Relaxed crystal structures

Mg8Ru (I4/mmm), relaxed in r2SCAN:
{"group": "I4/mmm", "cell": {"a": 10.185, "c": 3.505}, "sites": [["Mg", "8h", 0.3522, 0.3522, 0], ["Mg", "8i", 0.3293, 0, 0], ["Ru", "2a", 0, 0, 0]]}

Mg8Ru (C2/m), relaxed in r2SCAN:
{"group": "C2/m", "cell": {"a": 5.343, "b": 9.128, "c": 7.549, "beta": 103.69}, "sites": [["Ru", "2a", 0, 0, 0], ["Mg", "4g", 0, 0.3287, 0], ["Mg", "4i", 0.7932, 0, 0.311], ["Mg", "8j", 0.7736, 0.3407, 0.3262]]}

Cr8Ru (R-3), relaxed in r2SCAN:
{"group": "R-3", "cell": {"a": 7.254, "c": 7.701}, "sites": [["Ru", "3a", 0, 0, 0], ["Cr", "6c", 0, 0, 0.3353], ["Cr", "18f", 0.3383, 0.0029, 0.1129]]}

CoPd5 (C2/m), relaxed in r2SCAN:
{"group": "C2/m", "cell": {"a": 4.74, "b": 8.237, "c": 4.723, "beta": 109.32}, "sites": [["Co", "2a", 0, 0, 0], ["Pd", "4g", 0, 0.3339, 0], ["Pd", "2d", 0, 0.5, 0.5], ["Pd", "4h", 0, 0.1643, 0.5]]}
